Relaxed structures: amorphous Ga23Sb7Te70

A learned potential made each cell by melting and quenching, and DFT then relaxed it at 0 K.

A cell of the glass, with its volume free (Ga23Sb7Te70), relaxed in r2SCAN+rVV10:
100
Lattice="15.0365 0 0 0 15.0365 0 0 0 15.0365" pbc="T T T"
Ga 3.608 2.06 0.346
Te 3.033 11.533 0.706
Te 0.386 14.515 0.808
Ga 7.58 3.607 0.896
Te 4.381 8.158 0.894
Te 10.68 9.358 0.853
Te 5.097 15.03 0.949
Te 14.945 9.339 1.121
Te 1.105 2.179 1.21
Te 7.706 12.684 1.163
Te 4.971 4.005 1.599
Te 0.304 5.422 1.58
Ga 9.795 7.011 1.773
Te 11.774 12.868 2.147
Sb 8.273 10.098 2.292
Ga 12.811 8.843 2.507
Ga 2.039 13.359 2.607
Te 1.428 7.715 2.886
Ga 13.672 14.5 2.9
Te 9.448 0.546 2.997
Te 12.133 6.264 3.005
Te 8.717 3.255 3.218
Ga 5.525 7.774 3.28
Te 4.044 14.654 3.494
Te 13.189 1.878 3.62
Te 7.956 6.833 3.629
Te 5.455 10.362 3.897
Te 2.687 10.411 4.329
Ga 11.515 11.848 4.503
Te 3.873 6.359 4.749
Te 0.245 13.287 4.68
Te 13.502 10.027 4.78
Te 7.545 14.459 4.821
Te 9.352 10.456 4.899
Ga 11.236 0.922 5.006
Te 2.236 2.254 5.186
Te 11.347 6.381 5.789
Te 5.719 2.947 6.215
Ga 0.94 0.299 6.254
Te 11.503 13.696 6.358
Te 10.124 2.683 6.532
Ga 7.88 1.399 6.628
Te 7.321 5.324 6.745
Ga 12.721 8.465 6.758
Ga 3.934 7.868 6.883
Sb 1.605 4.308 6.988
Te 2.17 9.804 6.982
Te 13.862 3.905 7.134
Te 6.306 9.202 7.052
Sb 8.467 12.723 7.072
Te 5.569 11.958 7.393
Te 13.886 1.201 7.73
Te 9.411 7.29 7.896
Te 14.727 7.582 8.19
Te 11.046 9.766 8.381
Te 1.951 14 8.373
Ga 4.691 2.186 8.562
Te 4.922 14.626 8.883
Te 7.885 15.017 8.855
Ga 6.265 5.558 9.089
Te 13.32 11.724 9.132
Te 3.887 6.621 9.196
Te 2.36 3.098 9.51
Ga 0.726 0.92 9.631
Sb 12.679 5.974 9.559
Sb 5.921 9.164 9.902
Te 6.679 3.132 10.025
Te 7.661 11.497 10.172
Te 11.556 13.605 10.159
Te 7.95 7.195 10.436
Te 11.292 2.062 10.49
Te 10.237 4.542 11.135
Te 14.576 4.716 11.174
Te 11.772 8.187 11.364
Sb 14.179 10.031 11.366
Te 1.685 11.891 11.56
Te 14.874 0.497 12.124
Ga 13.222 2.648 12.173
Te 3.117 9.575 12.184
Te 1.3 7.491 12.29
Ga 5.839 3.329 12.517
Te 5.219 12.435 12.51
Ga 12.672 13.78 12.499
Te 5.416 5.884 12.639
Te 9.017 10.857 12.558
Te 3.597 2.043 12.777
Te 6.858 14.845 12.981
Ga 11.058 4.948 13.637
Te 13.21 11.457 13.57
Te 8.071 2.394 13.658
Ga 8.897 13.248 13.737
Sb 2.902 13.577 13.719
Te 12.636 7.068 13.791
Te 10.905 14.877 14.085
Te 1.676 5.267 14.208
Te 6.618 9.092 14.417
Te 12.508 3.074 14.647
Te 8.766 5.783 14.771
Ga 4.214 5.783 14.882
Ga 5.668 11.483 14.956

A cell of the glass, with its volume free (Ga23Sb7Te70), relaxed in r2SCAN+rVV10:
100
Lattice="14.9676 0 0 0 14.9676 0 0 0 14.9676" pbc="T T T"
Te 2.324 0.87 0.178
Te 9.971 13.204 0.278
Te 11.361 3.221 0.83
Te 14.282 13.061 0.762
Ga 13.191 10.749 0.892
Sb 9.597 8.171 0.951
Te 3.585 8.198 1.07
Te 6.801 9.968 1.216
Te 3.854 12.61 1.594
Te 8.644 5.4 1.747
Te 3.858 2.583 1.753
Te 9.673 1.035 1.878
Ga 8.096 12.15 1.938
Te 12.09 7.336 2.083
Ga 1.695 3.901 2.224
Te 5.956 5.621 2.315
Te 6.262 14.11 2.383
Te 14.847 2.101 2.854
Te 12.716 9.743 3.257
Ga 2.563 8.876 3.37
Te 11.868 14.902 3.419
Te 1.991 11.452 3.481
Te 0.257 7.54 3.812
Te 9.314 12.304 4.242
Te 13.09 3.939 4.283
Te 9.046 2.914 4.361
Te 2.073 5.378 4.396
Ga 6.371 7.06 4.475
Te 8.721 8.119 4.467
Ga 11.387 1.899 4.982
Te 5.203 3.295 5.135
Ga 0.489 3.392 5.227
Sb 6.718 13.793 5.205
Te 3.758 14.711 5.239
Te 4.191 8.197 5.337
Te 5.515 11.131 5.257
Ga 8.074 10.385 5.504
Te 14.638 13.966 5.55
Te 13.255 11.269 6.352
Te 9.262 4.71 6.54
Te 6.487 5.27 6.591
Te 11.882 8.721 6.775
Te 2.015 10.946 6.959
Sb 2.022 13.814 7.295
Te 1.136 7.23 7.445
Ga 13.854 0.621 7.464
Te 0.889 2.332 7.521
Te 11.4 1.514 7.611
Te 4.54 1.862 7.561
Te 12.48 4.896 7.63
Te 10.065 13.881 7.641
Ga 4.591 10.924 7.786
Te 7.173 1.151 7.88
Te 8.426 11.027 8.024
Ga 13.584 7.269 8.145
Ga 12.164 12.488 8.391
Te 3.583 4.563 8.672
Ga 10.315 9.365 8.789
Te 5.027 8.7 9.075
Te 4.726 12.97 9.443
Ga 2.486 8.274 9.479
Te 14.167 13.871 9.473
Te 9.141 7.114 9.603
Te 1.067 10.548 9.713
Sb 0.858 5.08 9.784
Ga 11.36 5.533 9.951
Te 11.457 11.047 10.438
Ga 6.975 1.283 10.538
Te 7.559 3.877 10.742
Te 13.363 7.04 10.755
Sb 5.046 5.53 11.019
Te 4.391 1.139 11.107
Ga 2.996 11.875 11.083
Te 10.972 3.316 11.294
Te 8.734 14.54 11.287
Te 0.456 2.563 11.409
Te 2.197 6.806 11.659
Te 7.968 10.5 11.901
Te 12.711 14.527 11.881
Ga 8.388 7.956 12.101
Te 13.851 10.306 12.247
Te 1.789 13.657 12.5
Ga 13.179 3.206 12.654
Te 3.961 9.885 12.672
Te 4.433 3.335 12.833
Ga 14.365 12.812 13.132
Te 10.597 7.223 13.403
Sb 8.675 4.365 13.511
Te 6.606 6.592 13.506
Ga 1.872 2.92 13.58
Ga 7.987 14.58 13.723
Ga 6.256 10.941 13.768
Te 5.574 13.46 13.903
Te 13.32 5.254 14.342
Te 12.843 1.256 14.367
Te 10.942 10.571 14.374
Te 14.89 8.993 14.615
Te 7.435 1.979 14.836
Te 1.153 5.149 14.904
Sb 2.372 10.517 14.958

A cell of the glass, with its volume free (Ga23Sb7Te70), relaxed in r2SCAN+rVV10:
100
Lattice="15.075 0 0 0 15.075 0 0 0 15.075" pbc="T T T"
Te 13.448 9.298 0.276
Ga 8.05 5.605 0.383
Te 9.367 9.68 0.387
Te 13.922 2.051 0.519
Te 4.298 11.29 0.502
Ga 2 10.095 0.681
Te 14.017 14.121 0.772
Te 14.422 5.052 1.063
Ga 10.655 11.709 1.48
Ga 12.029 5.608 1.944
Te 4.627 4.815 2.042
Ga 2.983 6.749 2.187
Te 10.191 0.381 2.284
Te 8.577 13.031 2.634
Te 1.578 14.504 2.575
Te 4.573 0.893 2.689
Ga 0.083 1.638 2.747
Te 7.057 2.163 2.689
Ga 9.52 8.281 2.66
Te 7.867 6.316 2.842
Te 4.643 8.684 2.943
Ga 12.479 14.197 2.94
Te 0.758 9.911 3.089
Te 12.034 7.882 3.387
Te 12.321 11.659 3.437
Ga 3.685 3.126 3.715
Te 11.147 3.896 3.66
Te 7.954 10.143 3.822
Te 1.015 6.652 3.951
Te 4.35 12.596 4.038
Te 1.14 3.578 4.256
Te 13.57 0.731 4.73
Sb 3.074 10.221 4.771
Ga 0.645 14.189 5.039
Ga 11.419 5.987 5.21
Te 7.657 1.906 5.396
Te 5.181 7.372 5.499
Te 8.258 13.499 5.616
Ga 2.676 6.891 6.113
Te 14.963 11.923 6.176
Te 4.645 2.904 6.374
Te 9.314 7.08 6.421
Sb 8.377 10.74 6.521
Ga 4.163 13.471 6.498
Te 7.217 4.537 6.565
Te 2.281 0.17 6.807
Te 13.369 5.598 6.886
Te 11.291 10.78 6.943
Te 11.052 13.667 6.976
Te 10.533 1.858 7.09
Te 2.488 4.499 7.349
Te 4.994 10.913 7.5
Te 6.211 14.623 7.825
Te 1.587 8.249 8.047
Te 13.833 13.76 8.002
Te 13.022 7.905 8.374
Ga 8.909 3.461 8.498
Te 5.761 6.824 8.454
Ga 10.483 7.325 8.777
Ga 3.924 8.88 8.903
Te 12.6 2 9.007
Ga 4.022 5.098 9.425
Ga 10.798 10.832 9.6
Te 10.6 4.941 9.823
Te 9.395 13.043 9.915
Te 1.775 2.207 10.092
Sb 6.384 11.214 10.075
Te 1.853 12.75 10.171
Te 9.227 8.924 10.402
Ga 14.334 12.645 10.415
Te 5.417 13.897 10.374
Te 7.818 2.133 10.499
Te 4.663 2.647 10.455
Te 12.988 10.509 10.963
Sb 11.497 0.435 11.074
Te 4.476 9.505 11.353
Te 2.715 6.108 11.454
Ga 1.64 15.04 11.46
Te 6.993 6.267 11.609
Te 13.803 4.31 11.94
Ga 1.289 3.913 12.089
Te 13.977 7.052 12.072
Te 14.057 14.701 12.093
Sb 8.911 4.086 12.26
Te 8.519 12.1 12.487
Sb 4.756 4.533 13.097
Te 3.148 12.229 13.106
Te 11.113 2.066 13.412
Sb 11.399 8.422 13.537
Te 0.567 11.009 13.762
Te 7.691 14.382 13.794
Te 2.851 15.057 13.752
Te 6.482 7.245 14.127
Te 2.452 3.132 14.265
Te 11.69 12.982 14.411
Te 7.271 3.2 14.602
Ga 14.783 7.138 14.585
Te 10.684 5.799 14.652
Ga 10.07 15.066 14.682
Te 2.306 7.598 14.868

A cell of the glass, with its volume free (Ga23Sb7Te70), relaxed in r2SCAN+rVV10:
100
Lattice="15.229 0 0 0 15.229 0 0 0 15.229" pbc="T T T"
Te 15.056 9.896 0.02
Te 10.018 14.598 0.433
Te 7.491 2.155 0.532
Sb 5.086 9.129 0.809
Ga 4.989 1.492 1.01
Te 3.346 3.581 1.175
Te 5.605 11.876 1.25
Ga 9.989 12.109 1.32
Te 11.685 3.965 1.509
Te 15.208 5.951 1.639
Ga 9.25 6.709 1.855
Te 5.33 5.557 1.958
Ga 0.6 8.45 2.048
Te 1.579 12.761 2.184
Ga 12.976 0.246 2.416
Te 11.343 8.174 2.443
Ga 12.862 6.012 2.714
Te 14.43 2.438 2.771
Te 9.334 4.307 2.94
Te 7.204 7.852 2.948
Te 3.125 8.775 2.905
Te 4.889 0.036 3.185
Te 12.194 11.869 3.167
Te 10.447 0.467 3.298
Te 8.425 11.781 3.359
Te 1.556 1.069 3.568
Ga 2.794 11.245 3.969
Te 14.182 13.778 4.086
Te 14.741 9.041 4.484
Ga 10.303 13.171 4.453
Sb 5.909 2.274 4.619
Te 1.982 5.443 4.568
Te 5.146 11.772 4.899
Ga 13.546 3.032 5.237
Te 12.791 5.535 5.334
Ga 8.248 7.232 5.287
Te 10.565 8.529 5.34
Ga 1.75 2.877 5.496
Te 11.402 1.585 5.844
Ga 15.131 6.754 5.793
Te 8.61 4.664 5.853
Te 4.204 6.484 5.99
Te 1.07 11.088 5.968
Te 7.495 0.577 6.163
Sb 13.078 14.663 6.712
Te 3.958 2.254 6.764
Te 6.697 8.571 6.915
Te 10.814 13.039 6.97
Te 2.536 13.707 6.998
Te 15.084 2.468 7.216
Sb 4.381 11.621 7.622
Ga 4.614 4.641 7.749
Te 9.167 9.486 7.764
Te 0.521 6.589 8.285
Te 7.217 4.493 8.389
Ga 7.421 1.765 8.49
Te 6.837 12.775 8.481
Te 12.538 9.609 8.956
Sb 10.829 3.301 9.454
Te 14.528 13.011 9.47
Ga 1.837 14.006 9.539
Ga 14.353 8.054 9.88
Te 9.389 0.978 9.992
Te 3.396 5.011 10.041
Te 5.369 1.217 10.08
Te 3.661 7.763 10.095
Te 1.777 1.241 10.348
Te 8.751 8.277 10.376
Ga 5.648 13.82 10.553
Te 13.004 0.21 10.758
Te 10.318 12.252 10.995
Te 3.416 12.533 11.001
Te 1.054 9.623 11.142
Ga 11.006 9.769 11.053
Te 6.793 10.154 11.145
Te 9.336 4.965 11.185
Te 12.645 2.954 11.591
Te 14.263 11.673 11.907
Ga 0.019 0.516 12.072
Te 13.554 6.808 12.141
Sb 5.341 7.956 12.417
Sb 6.793 1.577 12.713
Ga 8.494 11.794 12.703
Te 1.276 4.151 12.758
Te 5.755 4.432 12.793
Te 6.697 13.639 13.038
Ga 0.277 8.161 13.345
Te 11.731 8.752 13.332
Te 10.714 4.236 13.543
Te 0.462 13.499 13.473
Te 4.164 0.773 13.737
Ga 3.564 3.354 13.78
Te 3.43 9.655 13.782
Te 2.394 6.722 13.909
Te 15.012 2.162 14.132
Te 8.745 6.333 14.555
Te 9.315 10.321 14.728
Ga 6.827 4.65 15.219
Te 3.289 12.719 15.218
Te 12.783 14.596 15.169

A cell of the glass, with its volume free (Ga23Sb7Te70), relaxed in r2SCAN+rVV10:
100
Lattice="15.058 0 0 0 15.058 0 0 0 15.058" pbc="T T T"
Ga 9.556 10.261 0.141
Te 14.613 6.953 0.151
Te 7.014 14.924 0.338
Sb 3.088 6.904 0.389
Te 0.224 13.343 0.369
Ga 14.551 2.052 0.519
Te 6.004 6.973 0.454
Te 3.702 12.368 0.617
Sb 11.881 7.11 0.94
Te 1.611 0.833 1.545
Sb 6.388 12.296 1.489
Te 5.839 3.019 1.976
Ga 14.86 5.562 2.349
Te 2.366 4.703 2.351
Te 13.392 3.348 2.458
Ga 6.739 5.372 2.539
Ga 11.955 11.988 2.489
Te 2.815 8.733 2.641
Te 5.794 9.568 2.643
Te 8.904 9.612 2.639
Te 9.845 1.291 2.744
Te 9.315 5.598 2.89
Te 13.196 9.764 3.03
Te 13.46 14.106 3.002
Te 9.64 12.226 3.707
Te 5.148 13.728 3.925
Ga 3.141 6.488 4.117
Ga 9.548 3.388 4.244
Te 1.159 12.043 4.243
Te 13.754 6.664 4.545
Te 0.752 2.795 4.69
Te 5.718 6.566 4.684
Ga 5.229 11.203 4.747
Te 11.191 14.815 4.658
Ga 13.985 10.906 5.232
Te 2.919 10.281 5.535
Te 7.51 14.183 5.531
Sb 2.072 14.566 5.587
Te 3.471 2.474 5.747
Te 7.449 2.854 5.869
Te 11.418 3.372 6.199
Sb 14.784 4.838 6.448
Te 6.863 10.262 6.496
Te 2.146 6.409 6.605
Ga 6.911 5.271 6.724
Te 12.402 12.314 6.707
Te 10.789 10.023 6.778
Te 8.869 6.931 6.972
Te 14.804 9.122 7.068
Te 14.818 14.863 7.187
Ga 9.45 2.119 7.54
Te 3.593 13.235 7.576
Ga 3.306 4.258 7.654
Te 9.463 14.645 7.867
Ga 10.528 5.259 7.96
Te 6.201 14.429 7.976
Ga 12.459 8.911 8.397
Ga 6.634 11.752 8.594
Te 1.212 10.869 8.798
Te 5.494 4.948 8.894
Te 12.57 6.366 9.084
Ga 15.051 13.256 9.252
Te 4.779 8.073 9.353
Te 1.535 3.496 9.458
Sb 3.076 1.185 9.619
Te 9.32 3.563 9.759
Te 8.825 9.141 9.852
Te 8.908 11.904 9.907
Te 12.975 1.296 10.016
Te 4.681 10.919 10.187
Te 12.81 12.989 10.556
Te 0.704 7.006 10.745
Te 12.722 10.122 10.796
Ga 0.237 9.532 10.924
Te 1.452 14.511 11.257
Ga 11.271 2.692 11.376
Ga 3.184 7.254 11.402
Sb 6.693 8.548 11.573
Te 4.979 1.894 11.731
Te 7.95 6.086 11.867
Te 5.292 14.066 11.868
Te 9.681 14.323 11.874
Ga 14.523 1.043 12.082
Te 12.645 4.734 12.62
Te 3.741 4.927 12.568
Te 1.349 10.74 12.964
Ga 7.622 13.593 13.207
Te 0.163 3.369 13.271
Te 3.638 9.11 13.271
Te 10.416 1.453 13.529
Ga 6.169 5.227 13.534
Te 10.593 8.305 13.858
Te 7.344 11.035 13.919
Te 13.255 0.049 14.265
Te 3.098 1.602 14.313
Te 13.763 11.052 14.381
Ga 4.523 14.48 14.434
Te 7.235 3.147 14.657
Te 11.002 4.608 14.841
Te 11.2 12.315 15.046

A cell of the glass, with its volume free (Ga23Sb7Te70), relaxed in r2SCAN+rVV10:
100
Lattice="15.0584 0 0 0 15.0584 0 0 0 15.0584" pbc="T T T"
Ga 14.994 6.896 0.038
Te 6.827 7.264 0.287
Te 8.395 9.567 0.386
Te 13.287 13.608 0.379
Te 10.9 1.867 0.488
Te 4.748 13.212 0.477
Te 3.001 2.312 0.574
Te 4.639 4.583 0.647
Te 1.088 13.712 0.567
Ga 7.102 3.488 0.846
Te 9.737 12.742 0.796
Te 10.597 8.156 1.32
Ga 4.583 0.497 1.575
Te 7.184 1.087 1.851
Ga 12.468 0.437 2.123
Te 8.892 4.874 2.272
Te 0.925 6.79 2.501
Sb 3.394 8.305 2.46
Te 14.717 1.781 2.743
Te 5.756 11.875 2.77
Te 2.22 10.77 3.018
Ga 1.01 14.556 3.027
Te 14.068 8.788 3.192
Te 11.838 10.922 3.152
Sb 8.471 13.161 3.326
Te 12.888 4.806 3.752
Te 7.228 7.158 3.77
Te 3.37 0.274 3.962
Te 2.854 4.234 4.055
Te 11.178 15.025 4.329
Te 9.364 10.692 4.376
Te 8.93 3.598 4.799
Te 5.25 3.178 4.856
Ga 12.435 12.794 4.854
Te 0.028 12.985 4.896
Ga 4.885 13.382 4.859
Ga 13.432 7.11 5.061
Te 5.976 9.204 5.269
Sb 13.82 2.542 5.39
Ga 10.972 5.145 5.537
Ga 6.757 5.229 5.483
Ga 2.337 10.181 5.545
Te 3.512 7.817 5.582
Te 6.97 14.557 5.912
Te 11.058 7.687 5.954
Te 1.224 3.834 6.3
Te 0.461 6.864 6.719
Te 3.459 12.258 6.779
Te 0.104 9.749 6.939
Te 11.911 11.756 7.208
Te 14.918 15.019 7.164
Te 12.235 4.508 7.861
Te 6.505 6.129 7.964
Sb 5.811 10.936 8.027
Te 3.473 0.613 8.329
Ga 12.71 13.972 8.259
Ga 5.964 14.975 8.328
Te 10.626 0.452 8.354
Te 3.959 5.053 8.37
Te 9.4 5.051 8.431
Te 9.206 12.295 8.806
Te 8.573 9.576 8.923
Ga 1.393 9.956 9.242
Te 7.124 2.108 9.435
Ga 12.082 2.323 9.379
Ga 4.528 2.721 9.401
Te 3.975 9.453 9.519
Te 14.656 1.542 9.777
Te 0.68 4.069 9.775
Te 1.025 12.607 10.012
Te 6.557 12.986 9.976
Te 12.361 9.866 10.422
Te 12.772 7.13 10.619
Ga 10.45 5.783 10.711
Te 13.43 13.256 10.741
Te 1.16 7.954 10.915
Te 4.954 6.599 11.575
Ga 8.614 9.44 11.578
Te 11.216 3.318 11.65
Te 3.583 2.681 11.932
Ga 7.146 1.279 11.976
Sb 14.238 4.455 12.515
Te 8.969 6.938 12.52
Te 2.066 12.03 12.479
Te 8.964 14.614 12.5
Te 4.821 0.295 12.594
Te 10.791 10.674 12.554
Te 6.544 10.532 12.702
Ga 1.266 9.57 12.917
Ga 5.235 4.501 13.027
Te 7.712 3.557 13.292
Sb 12.412 0.671 13.381
Ga 5.333 8.344 13.425
Te 1.595 5.626 13.592
Te 14.87 1.948 13.712
Sb 11.649 7.848 13.717
Te 14.238 9.37 14.518
Te 3.28 9.412 14.691
Ga 8.896 0.015 15.047
Te 12.773 5.433 14.981
